Relaxed surfaces of CaRu3Ta2 (P4/mmm)

Miller indices refer to the conventional cell with roughly a = 3.1 Å, c = 10.0 Å. A slab's termination, or an adsorbate's site, needn't be the most stable one. Unless it was free, the lattice is the bulk crystal's, which may come from another functional.

A (001) slab with Ca beyond the crystal's formula (Ca2Ru3Ta2), relaxed in r2SCAN:
7
Lattice="3.1805 0 0 0 3.1805 0 0 0 25.1975" pbc="T T F"
Ca 0 0 7.581
Ru 1.59 1.59 9.575
Ta 0 0 10.951
Ru 1.59 1.59 12.599
Ta 0 0 14.247
Ru 1.59 1.59 15.623
Ca 0 0 17.617

A (001) slab with Ca2Ru beyond the crystal's formula (Ca3Ru4Ta2), relaxed in r2SCAN:
9
Lattice="3.1805 0 0 0 3.1805 0 0 0 28.4915" pbc="T T F"
Ca 0 0 7.419
Ru 1.59 1.59 9.294
Ta 0 0 10.784
Ru 1.59 1.59 12.224
Ca 0 0 14.246
Ru 1.59 1.59 16.267
Ta 0 0 17.708
Ru 1.59 1.59 19.198
Ca 0 0 21.072
